Relaxed surfaces of Bi3RuO7 (C2221)

Miller indices refer to the conventional cell with roughly a = 7.9 Å, b = 10.8 Å, c = 7.6 Å. A slab's termination, or an adsorbate's site, needn't be the most stable one. Unless it was free, the lattice is the bulk crystal's, which may come from another functional.

A (110) slab (48 Bi, 112 O and 16 Ru atoms, net moment 5.4 μB), relaxed in r2SCAN+rVV10 with the first 68 atoms held:
176
Lattice="13.1969 0 0 0 14.9674 0 0 0 26.9974" pbc="T T F"
Ru 0.205 0 11.504
Ru 6.803 0 11.504
Bi 3.698 1.811 11.52
Bi 10.297 1.811 11.52
Ru 0.214 3.742 11.517
Ru 6.813 3.742 11.517
Bi 3.319 5.552 11.501
Bi 9.918 5.552 11.501
Ru 0.205 7.484 11.504
Ru 6.803 7.484 11.504
Bi 3.698 9.294 11.52
Bi 10.297 9.294 11.52
Ru 0.214 11.226 11.517
Ru 6.813 11.226 11.517
Bi 3.319 13.036 11.501
Bi 9.918 13.036 11.501
O 6.344 1.871 11.847
O 12.942 1.871 11.847
O 2.093 3.45 11.775
O 8.692 3.45 11.775
O 6.344 9.355 11.847
O 12.942 9.355 11.847
O 2.093 10.933 11.775
O 8.692 10.933 11.775
O 2.138 0.246 12.01
O 8.736 0.246 12.01
O 2.138 7.73 12.01
O 8.736 7.73 12.01
O 6.471 4.034 13.383
O 13.069 4.034 13.383
O 6.471 11.518 13.383
O 13.069 11.518 13.383
O 0.082 7.238 13.499
O 6.68 7.238 13.499
O 0.082 14.721 13.499
O 6.68 14.721 13.499
O 3.667 1.871 13.785
O 10.265 1.871 13.785
O 3.659 5.613 13.79
O 10.258 5.613 13.79
O 3.667 9.355 13.785
O 10.265 9.355 13.785
O 3.659 13.096 13.79
O 10.258 13.096 13.79
Bi 2.293 0 14.388
Bi 8.891 0 14.388
Bi 2.293 7.484 14.388
Bi 8.891 7.484 14.388
Bi 5.828 1.931 14.462
Bi 12.427 1.931 14.462
Bi 5.828 9.415 14.462
Bi 12.427 9.415 14.462
Bi 5.728 5.673 14.828
Bi 12.326 5.673 14.828
Bi 5.728 13.157 14.828
Bi 12.326 13.157 14.828
Bi 2.665 3.742 14.902
Bi 9.263 3.742 14.902
Bi 2.665 11.226 14.902
Bi 9.263 11.226 14.902
O 1.298 1.871 15.5
O 7.897 1.871 15.5
O 1.291 5.613 15.505
O 7.889 5.613 15.505
O 1.298 9.355 15.5
O 7.897 9.355 15.5
O 1.291 13.096 15.505
O 7.889 13.096 15.505
O 2.027 7.361 7.265
O 2.027 14.844 7.265
O 12.233 1.431 7.774
O 5.589 2.135 7.803
O 12.233 8.915 7.774
O 5.589 9.619 7.803
O 5.603 5.387 7.906
O 5.603 12.871 7.906
Bi 4.104 0.021 8.014
O 12.226 5.811 8.031
Bi 4.104 7.504 8.014
O 12.226 13.295 8.031
Bi 1.133 1.771 8.158
Bi 1.133 9.255 8.158
Bi 7.685 1.918 8.302
Bi 7.685 9.401 8.302
Bi 10.972 7.429 8.52
Bi 10.972 14.912 8.52
Bi 4.468 3.755 8.594
Bi 1.145 5.787 8.605
Bi 4.468 11.238 8.594
Bi 1.145 13.271 8.605
Bi 11.318 3.724 8.735
Bi 7.589 5.634 8.717
Bi 11.318 11.208 8.735
Bi 7.589 13.118 8.717
O 3.216 1.536 9.27
O 9.776 2.081 9.33
O 9.76 5.199 9.271
O 3.316 6.032 9.333
O 3.216 9.02 9.27
O 9.776 9.565 9.33
O 9.76 12.682 9.271
O 3.316 13.516 9.333
O 7.185 0.275 9.542
O 7.143 3.558 9.487
O 7.185 7.759 9.542
O 7.143 11.041 9.487
O 0.674 0.205 9.584
O 0.321 3.37 9.585
O 0.674 7.688 9.584
O 0.321 10.853 9.585
O 4.901 3.975 10.823
O 11.491 7.232 10.765
O 4.901 11.459 10.823
O 11.491 14.716 10.765
O 11.482 3.997 10.993
O 0.705 5.604 11.049
O 7.293 5.623 10.963
O 11.482 11.481 10.993
O 0.705 13.088 11.049
O 7.293 13.106 10.963
O 4.949 7.191 11.292
O 4.949 14.674 11.292
O 4.839 3.546 15.648
O 4.839 11.03 15.648
O 4.932 0.228 15.683
O 11.449 0.268 15.658
O 11.419 3.51 15.667
O 4.932 7.712 15.683
O 11.449 7.752 15.658
O 11.419 10.994 15.667
O 2.743 7.325 17.035
O 2.743 14.809 17.035
O 9.384 3.925 17.101
O 2.802 4.003 17.099
O 9.384 11.408 17.101
O 2.802 11.487 17.099
O 5.458 5.615 17.239
O 5.458 13.099 17.239
O 11.866 5.68 17.286
O 11.866 13.164 17.286
O 9.447 7.27 17.384
O 9.447 14.753 17.384
Ru 11.354 0.099 17.486
Ru 11.354 7.582 17.486
Ru 4.771 0.033 17.608
Ru 4.771 7.517 17.608
Bi 1.723 1.78 17.669
Bi 8.21 1.826 17.697
O 4.191 1.886 17.676
O 6.652 3.439 17.664
O 0.007 3.545 17.672
Ru 4.779 3.743 17.684
Ru 11.383 3.784 17.723
Bi 7.798 5.599 17.694
Bi 1.32 5.7 17.666
Bi 1.723 9.263 17.669
Bi 8.21 9.31 17.697
O 4.191 9.37 17.676
O 6.652 10.922 17.664
O 0.007 11.029 17.672
Ru 4.779 11.227 17.684
Ru 11.383 11.268 17.723
Bi 7.798 13.082 17.694
Bi 1.32 13.183 17.666
O 0.075 0.244 17.751
O 6.679 0.268 17.762
O 0.075 7.728 17.751
O 6.679 7.751 17.762
O 11.01 1.855 17.986
O 11.01 9.339 17.986
O 4.22 7.057 19.14
O 4.22 14.54 19.14
O 4.315 4.156 19.25
O 10.817 4.196 19.278
O 4.315 11.64 19.25
O 10.817 11.68 19.278

A (121) slab (36 Bi, 84 O and 12 Ru atoms, net moment 2 μB), relaxed in r2SCAN+rVV10 with the first 53 atoms held:
132
Lattice="10.7657 0 0 -0.3613 15.1668 0 0 0 27.4992" pbc="T T F"
Bi 5.781 0.002 11.348
O 7.6 1.642 11.344
O 6.864 5.699 11.301
Bi -0.037 7.641 11.293
O 6.683 13.288 11.308
Bi 5.611 11.144 11.371
O 6.89 9.13 11.583
O 9.614 12.768 11.69
O 9.465 9.942 11.756
O 9.646 3.167 12.57
O 1.332 4.182 12.686
O 9.62 0.283 12.838
O 8.91 7.626 12.933
Bi 2.648 13.169 12.917
O 1.481 7.411 13.025
Bi 2.554 9.549 12.956
O 0.933 11.312 12.992
O 1.301 14.988 13.019
Ru 8.34 1.813 13.107
Bi 8.298 5.407 13.095
Ru 8.17 9.388 13.115
O 7.232 11.169 13.135
O 4.263 3.797 13.204
Bi 2.999 5.677 13.244
O 4.819 7.317 13.24
O 4.082 11.374 13.197
Bi 7.947 13.316 13.188
Bi 3.191 1.652 13.266
O 4.108 14.805 13.479
O 7.194 3.276 13.586
O 7.045 0.451 13.652
O 6.864 8.842 14.466
O 9.316 9.857 14.582
O 6.838 5.958 14.734
Bi 0.228 3.677 14.813
O 6.128 13.302 14.828
Bi 0.133 0.057 14.851
O 9.278 1.821 14.888
O 9.646 5.496 14.914
O 9.465 13.086 14.921
O 4.811 1.678 15.03
Ru 5.558 7.488 15.003
Bi 5.517 11.082 14.991
Ru 5.389 15.063 15.011
O 1.662 1.882 15.093
Bi 5.527 3.824 15.084
O 1.481 9.472 15.099
Bi 0.218 11.352 15.139
O 2.037 12.992 15.136
Bi 0.409 7.327 15.162
O 1.688 5.313 15.375
O 4.263 6.126 15.548
O 4.412 8.952 15.481
Bi -0.06 7.516 7.305
O 9.102 9.461 7.335
Bi -0.213 11.097 7.26
O 9.489 5.109 7.443
O 9.086 12.714 7.422
Bi 0.463 3.982 7.746
O 1.64 5.97 7.827
O 1.109 9.191 7.814
Bi -0.015 14.686 7.756
O 1.281 12.735 8.045
O 0.591 1.681 8.119
Bi 7.537 13.219 8.779
O 4.035 7.104 8.879
O 3.956 4.285 9.039
Bi 7.978 1.742 9.205
O 6.923 3.576 9.204
O 9.83 7.397 9.191
O 6.361 0.378 9.286
Bi 8.416 5.282 9.317
Bi 2.756 9.157 9.302
O 3.502 11.548 9.288
O 9.235 14.639 9.317
O 1.616 14.898 9.327
Ru 2.845 5.805 9.379
Bi 8.408 9.509 9.362
O 10.06 10.923 9.42
Bi 2.484 1.921 9.458
O 7.131 11.236 9.464
Ru 2.519 13.047 9.478
O 9.729 3.551 9.673
O 1.429 4.262 9.812
O 1.827 7.301 10.171
Bi 5.275 3.882 10.804
O 1.282 12.708 10.842
O 3.749 13.702 10.849
O 1.34 9.809 10.98
O 4.012 1.709 11.128
O 1.011 1.979 11.054
Bi 5.426 7.472 11.128
Ru 0.168 3.761 11.238
O 3.804 5.7 11.154
O 4.052 9.257 11.233
Ru 0.008 11.27 11.243
Bi -0.114 14.82 11.228
O 10.058 5.509 11.346
O 6.948 0.31 16.417
Bi 8.158 9.243 16.446
O 4.07 14.577 16.363
O 7.215 3.66 16.556
O 3.616 3.818 16.65
Bi 8.061 5.703 16.645
O 7.123 11.05 16.561
O 4.046 11.731 16.605
O 6.546 7.517 16.687
Bi 3.131 1.507 16.806
Ru 2.859 13.152 16.782
Ru 2.992 5.511 16.911
O 1.94 7.339 16.891
O 9.943 0.067 17.011
Bi 8.385 1.824 16.982
O 10.139 3.595 16.969
Bi 2.735 9.516 16.96
Bi 8.396 12.991 16.955
O 9.923 7.112 17.252
O 9.576 10.952 17.278
O 1.641 14.752 17.284
O 1.601 11.682 17.403
O 1.503 5.024 18.081
O 3.832 6.265 18.202
O 0.902 9.341 18.262
O 1.644 2.205 18.431
O 10.075 13.064 18.405
Ru 0.163 11.204 18.542
Ru 0.265 3.429 18.555
Bi 0.65 7.107 18.672
Bi 0.056 15.109 18.718
O 9.93 1.986 19.004
O 10.546 4.501 19.807
O -0.002 11.144 20.223

A (130) slab (48 Bi, 112 O and 16 Ru atoms), relaxed in r2SCAN+rVV10 with the first 72 atoms held:
176
Lattice="7.4837 0 0 0 25.5601 0 0 0 27.7636" pbc="T T F"
O 4.034 6.566 11.57
O 4.034 19.346 11.57
O 1.871 5.035 11.743
O 1.871 17.815 11.743
O 7.238 6.72 11.753
O 7.238 19.5 11.753
O 1.871 0.667 11.977
O 5.613 0.67 11.969
O 1.871 13.447 11.977
O 5.613 13.45 11.969
Bi 5.552 11.139 12.08
Bi 5.552 23.919 12.08
Ru 0 4.787 12.26
Ru 3.742 4.802 12.267
Ru 0 17.568 12.26
Ru 3.742 17.582 12.267
Bi 1.811 11.231 12.448
Bi 1.811 24.011 12.448
O 5.613 8.923 12.55
O 5.613 21.703 12.55
O 1.871 8.919 12.558
O 1.871 21.699 12.558
O 3.496 2.869 12.774
O 5.613 4.555 12.784
O 3.496 15.649 12.774
O 5.613 17.335 12.784
O 0.292 3.023 12.957
O 0.292 15.803 12.957
Bi 0 8.022 13.749
O 3.988 10.961 13.705
O 7.191 11.2 13.703
Bi 0 20.802 13.749
O 3.988 23.741 13.705
O 7.191 23.98 13.703
Bi 5.673 2.089 13.797
Bi 5.673 14.87 13.797
Bi 1.931 1.75 13.966
Bi 3.742 8.598 14.015
Bi 1.931 14.53 13.966
Bi 3.742 21.378 14.015
O 3.45 5.419 14.061
O 0.246 5.659 14.058
O 3.45 18.199 14.061
O 0.246 18.439 14.058
O 4.034 0.816 14.806
O 4.034 13.596 14.806
O 7.238 0.97 14.989
O 1.871 12.064 14.979
O 7.238 13.75 14.989
O 1.871 24.845 14.979
O 1.871 7.696 15.214
O 5.613 7.7 15.206
O 1.871 20.477 15.214
O 5.613 20.48 15.206
Bi 5.552 5.389 15.316
Bi 5.552 18.169 15.316
Ru 0 11.817 15.497
Ru 3.742 11.832 15.503
Ru 0 24.597 15.497
Ru 3.742 24.612 15.503
Bi 1.811 5.481 15.684
Bi 1.811 18.261 15.684
O 1.871 3.169 15.794
O 5.613 3.173 15.786
O 1.871 15.949 15.794
O 5.613 15.953 15.786
O 3.496 9.899 16.011
O 5.613 11.585 16.021
O 3.496 22.679 16.011
O 5.613 24.365 16.021
O 0.292 10.053 16.194
O 0.292 22.833 16.194
Bi 5.694 0.375 7.503
O 4.137 9.866 7.485
O 6.959 10.495 7.5
Bi 5.695 13.155 7.503
O 4.137 22.646 7.485
O 6.959 23.276 7.5
Bi 3.598 7.599 7.674
Bi 3.598 20.379 7.674
O 5.172 6.539 8.544
O 5.173 19.319 8.544
O 5.556 2.074 8.715
O 2.123 6.454 8.707
O 4.126 12.48 8.668
O 7.251 12.649 8.749
O 5.557 14.854 8.715
O 2.123 19.234 8.707
O 4.126 25.26 8.668
O 7.251 25.429 8.749
O 1.902 10.78 8.756
O 1.902 23.56 8.756
Bi 5.602 4.286 8.939
Bi 5.602 17.066 8.939
Ru 0.042 10.58 9.121
Ru 3.722 10.597 9.096
Ru 0.042 23.36 9.121
Ru 3.722 23.377 9.096
Bi 1.899 4.211 9.475
Bi 1.899 16.991 9.475
O 1.886 2.055 9.577
O 1.886 14.835 9.577
O 3.482 8.682 9.653
O 3.482 21.462 9.653
O 5.586 10.311 9.779
O 5.586 23.091 9.779
O 0.311 8.92 9.909
O 0.31 21.7 9.909
O 4.013 4.043 10.323
O 7.227 4.198 10.344
O 4.013 16.823 10.323
O 7.227 16.978 10.344
Bi 0.07 1.102 10.574
Bi 3.675 1.104 10.61
Bi 5.676 7.875 10.559
Bi 0.07 13.882 10.574
Bi 3.675 13.884 10.61
Bi 5.676 20.655 10.559
Bi 1.932 7.489 10.746
Bi 1.932 20.269 10.746
O 0.262 11.537 10.881
O 3.448 11.459 10.947
O 3.448 24.239 10.947
O 0.262 24.317 10.881
O 7.19 5.16 16.816
O 7.19 17.94 16.816
O 4.004 5.082 16.882
O 4.004 17.862 16.882
Bi 5.673 9.13 17.018
Bi 5.673 21.911 17.018
Bi 3.812 2.738 17.189
Bi 7.417 2.736 17.153
Bi 1.934 8.745 17.204
Bi 3.812 15.518 17.189
Bi 7.417 15.516 17.153
Bi 1.934 21.525 17.204
O 3.485 12.422 17.419
O 0.271 12.576 17.44
O 3.485 25.202 17.419
O 0.271 25.356 17.44
O 4.052 7.699 17.855
O 4.052 20.479 17.855
O 1.844 6.309 17.985
O 1.844 19.089 17.985
O 7.224 7.938 18.111
O 7.224 20.718 18.111
O 5.628 1.785 18.187
O 5.628 14.565 18.187
Bi 5.641 12.409 18.289
Bi 5.641 25.189 18.289
Ru 3.784 6.039 18.643
Ru 3.784 18.819 18.643
Ru 7.464 6.022 18.668
Ru 7.464 18.802 18.668
Bi 1.86 12.334 18.825
Bi 1.86 25.114 18.825
O 1.815 1.765 19.048
O 3.509 3.97 19.014
O 5.644 5.839 19.007
O 1.815 14.545 19.048
O 3.509 16.75 19.015
O 5.644 18.62 19.008
O 0.384 4.139 19.096
O 5.865 10.165 19.056
O 0.384 16.919 19.096
O 5.865 22.945 19.056
O 1.431 10.081 19.22
O 1.431 22.861 19.22
Bi 7.34 9.021 20.089
Bi 7.34 21.801 20.089
Bi 1.953 3.464 20.261
O 3.217 6.124 20.264
O 0.395 6.754 20.278
Bi 1.953 16.244 20.261
O 3.217 18.904 20.264
O 0.395 19.534 20.278

A (221) slab (48 Bi, 112 O and 16 Ru atoms), relaxed in r2SCAN+rVV10 with the first 68 atoms held:
176
Lattice="13.1969 0 0 4.5386 16.2271 0 0 0 25.8932" pbc="T T F"
Bi 6.412 3.352 10.935
Bi 13.011 3.352 10.935
O 6.984 11.732 11.055
O 13.582 11.732 11.055
Bi 3.249 5.192 11.229
Bi 9.848 5.192 11.229
O 2.397 7.572 11.181
O 8.995 7.572 11.181
Bi 5.379 13.343 11.453
Bi 11.978 13.343 11.453
O 9.332 13.161 11.731
O 15.931 13.161 11.731
O 4.202 3.235 11.851
O 10.8 3.235 11.851
Bi 6.784 7.002 11.907
Bi 13.383 7.002 11.907
O 10.752 15.388 12.013
O 17.35 15.388 12.013
O 5.418 8.959 12.078
O 12.016 8.959 12.078
Ru 8.872 15.019 12.138
Ru 15.471 15.019 12.138
O 7.779 4.847 12.21
O 14.378 4.847 12.21
O 9.205 10.572 12.312
O 15.803 10.572 12.312
O 6.939 14.597 12.51
O 13.538 14.597 12.51
O 3.865 0.645 12.557
O 10.463 0.645 12.557
Bi 1.219 0.574 12.881
Bi 7.818 0.574 12.881
O 6.258 2.207 13.034
O 12.856 2.207 13.034
Bi 3.349 8.502 13.012
Bi 9.948 8.502 13.012
O 3.992 6.146 13.195
O 10.59 6.146 13.195
O 5.411 12.412 13.519
O 12.009 12.412 13.519
Ru 4.324 2.238 13.595
Ru 10.923 2.238 13.595
O 7.786 8.296 13.66
O 14.385 8.296 13.66
Bi 6.412 10.255 13.826
Bi 13.011 10.255 13.826
O 2.445 2.408 13.946
O 9.044 2.408 13.946
Bi 9.848 12.095 14.12
Bi 16.446 12.095 14.12
O 8.995 14.475 14.073
O 15.594 14.475 14.073
Bi 7.439 4.018 14.344
Bi 14.037 4.018 14.344
O 4.793 3.836 14.622
O 11.392 3.836 14.622
O 4.202 10.138 14.742
O 10.8 10.138 14.742
Bi 6.784 13.905 14.798
Bi 13.383 13.905 14.798
O 6.213 6.064 14.904
O 12.812 6.064 14.904
Ru 4.334 5.694 15.029
Ru 10.932 5.694 15.029
O 5.418 15.861 14.969
O 12.016 15.861 14.969
O 7.779 11.75 15.101
O 14.378 11.75 15.101
O 3.173 4.492 6.612
O 9.771 4.492 6.612
O 8.413 8.545 7.494
O 15.011 8.546 7.494
Bi 8.088 10.676 7.468
Bi 14.686 10.676 7.469
O 7.034 5.092 7.629
O 13.632 5.092 7.629
O 6.096 10.824 7.845
O 12.694 10.824 7.845
Ru 2.136 4.777 7.925
Ru 8.735 4.777 7.925
O 10.163 14.811 8.009
O 16.761 14.811 8.009
Bi 4.372 12.783 8.11
Bi 10.971 12.783 8.11
Bi 7.87 14.636 8.341
Bi 14.468 14.636 8.341
O 2.15 0.422 8.478
O 8.749 0.422 8.479
Bi 5.369 6.677 8.465
Bi 11.967 6.677 8.465
O 2.842 6.259 8.839
O 9.441 6.259 8.839
O 8.708 12.553 8.91
O 15.306 12.553 8.91
O 4.216 8.433 9.182
O 10.815 8.433 9.182
O 5.925 13.773 9.165
O 12.524 13.773 9.165
O 5.601 1.835 9.315
O 12.199 1.835 9.315
Ru 2.264 8.086 9.259
Ru 8.863 8.086 9.259
Bi 0.139 0.039 9.401
Bi 6.738 0.039 9.401
O 2.359 3.742 9.423
O 8.957 3.742 9.423
O 6.894 7.693 9.639
O 13.492 7.693 9.638
O 8.394 10.034 9.565
O 14.992 10.034 9.565
Bi 3.333 1.54 9.99
Bi 9.931 1.54 9.99
Bi 5.739 9.926 9.976
Bi 12.338 9.926 9.976
O 4.197 11.607 10.073
O 10.795 11.607 10.073
O 5.307 5.572 10.249
O 11.906 5.572 10.249
O 8.436 15.486 10.242
O 15.034 15.486 10.242
Ru 8.846 11.597 10.709
Ru 15.444 11.597 10.709
O 1.299 1.623 10.924
O 7.898 1.623 10.924
O 8.937 5.45 15.022
O 2.339 5.45 15.022
O 4.675 1.347 15.294
O 11.274 1.347 15.294
O 3.827 7.546 15.415
O 10.425 7.546 15.415
Bi 7.903 7.275 15.842
Bi 14.502 7.275 15.842
O 6.272 9.243 15.838
O 12.87 9.243 15.838
O 4.341 13.183 15.9
O 10.939 13.183 15.9
Bi 10.174 15.591 16.082
Bi 16.772 15.591 16.082
Bi 2.159 1.302 16.504
Bi 8.758 1.302 16.504
Ru 4.336 9.127 16.524
Ru 10.935 9.127 16.524
O 1.43 3.387 16.654
O 8.028 3.387 16.654
O 9.105 9.375 16.699
O 15.703 9.375 16.699
O 7.767 15.104 16.795
O 14.365 15.104 16.795
Bi 5.353 2.758 16.935
Bi 11.951 2.758 16.935
O 4.249 5.104 16.897
O 10.847 5.104 16.897
Bi 7.425 10.825 17.133
Bi 14.023 10.825 17.133
O 6.651 0.993 17.282
O 13.25 0.993 17.282
O 4.767 10.8 17.442
O 11.365 10.8 17.442
Ru 4.387 12.639 17.649
Ru 10.985 12.639 17.649
O 7.933 6.259 17.728
O 14.531 6.259 17.728
O 4.908 8.175 17.817
O 11.506 8.175 17.817
O 9.022 12.286 17.831
O 15.621 12.286 17.831
O 6.308 12.859 17.841
O 12.907 12.859 17.84
O 3.644 2.055 17.925
O 10.242 2.055 17.925
Bi 2.506 4.633 18.042
Bi 9.105 4.633 18.042
O 10.396 14.352 18.228
O 16.994 14.352 18.228
Bi 8.062 14.091 18.542
Bi 14.661 14.091 18.541

A (100) slab (24 Bi, 56 O and 8 Ru atoms), relaxed in r2SCAN+rVV10 with the first 40 atoms held:
88
Lattice="7.4837 0 0 0 10.6893 0 0 0 29.9384" pbc="T T F"
Bi 1.931 2.524 11.597
Bi 5.552 8.165 11.597
Bi 5.673 2.82 11.834
Bi 1.811 7.869 11.834
O 3.496 4.076 12.115
O 3.988 6.614 12.115
O 0.292 3.974 12.331
O 7.191 6.716 12.331
Bi 0 0 13.333
Ru 0 5.345 13.642
O 1.871 1.458 13.65
O 5.613 1.467 13.65
O 5.613 4.771 13.65
Ru 3.742 5.345 13.658
O 1.871 5.918 13.65
O 1.871 9.223 13.65
O 5.613 9.232 13.65
Bi 3.742 0 13.968
O 3.45 3.974 14.969
O 4.034 6.716 14.969
O 0.246 4.076 15.186
O 7.238 6.614 15.186
Bi 5.552 2.82 15.466
Bi 1.931 7.869 15.466
Bi 1.811 2.524 15.704
Bi 5.673 8.165 15.704
O 3.988 1.269 15.984
O 3.496 9.42 15.984
O 7.191 1.371 16.201
O 0.292 9.318 16.201
Bi 0 5.345 17.203
Ru 0 0 17.512
Ru 3.742 0 17.528
O 1.871 0.573 17.52
O 1.871 3.878 17.52
O 5.613 3.887 17.52
O 1.871 6.802 17.52
O 5.613 6.811 17.52
O 5.613 10.116 17.52
Bi 3.742 5.345 17.837
O 0.168 3.698 7.558
O 7.271 6.538 7.58
Bi 5.682 2.569 7.688
O 3.895 6.494 7.767
Bi 1.978 7.91 7.801
Bi 5.608 7.886 7.893
Bi 1.743 2.174 7.982
O 4.082 1.328 8.542
O 7.201 1.299 8.488
O 0.287 9.204 8.632
O 3.471 9.26 8.557
Bi 0.029 5.164 9.184
O 5.489 3.876 9.317
O 2.153 3.64 9.417
O 1.854 6.839 9.61
O 1.848 0.615 9.725
Bi 3.771 5.457 9.786
O 5.652 6.896 9.754
O 5.606 10.066 9.889
Ru 7.459 10.585 9.855
Ru 3.767 10.656 9.878
O 7.216 1.225 11.348
O 3.992 1.307 11.297
O 3.435 9.361 11.286
O 0.245 9.403 11.38
O 4.038 1.42 18.758
O 3.465 9.296 18.801
O 7.286 1.256 19.047
O 0.263 9.469 19.13
Bi 1.944 2.313 19.291
Bi 5.52 8.404 19.337
Bi 5.61 2.663 19.789
Bi 1.85 7.893 19.756
O 3.541 3.919 19.976
O 7.25 6.864 20.025
O 4.012 6.866 20.162
O 0.341 3.522 20.564
Ru 0.036 5.27 20.851
O 2.206 0.932 21.006
O 5.676 4.926 21.025
O 1.863 5.732 20.99
Bi 0.266 10.564 21.143
Ru 3.78 5.332 21.188
O 5.339 9.566 21.157
O 5.111 1.669 21.6
O 1.63 9.028 21.561
Bi 3.9 0.093 22.1
O 3.734 5.258 22.867
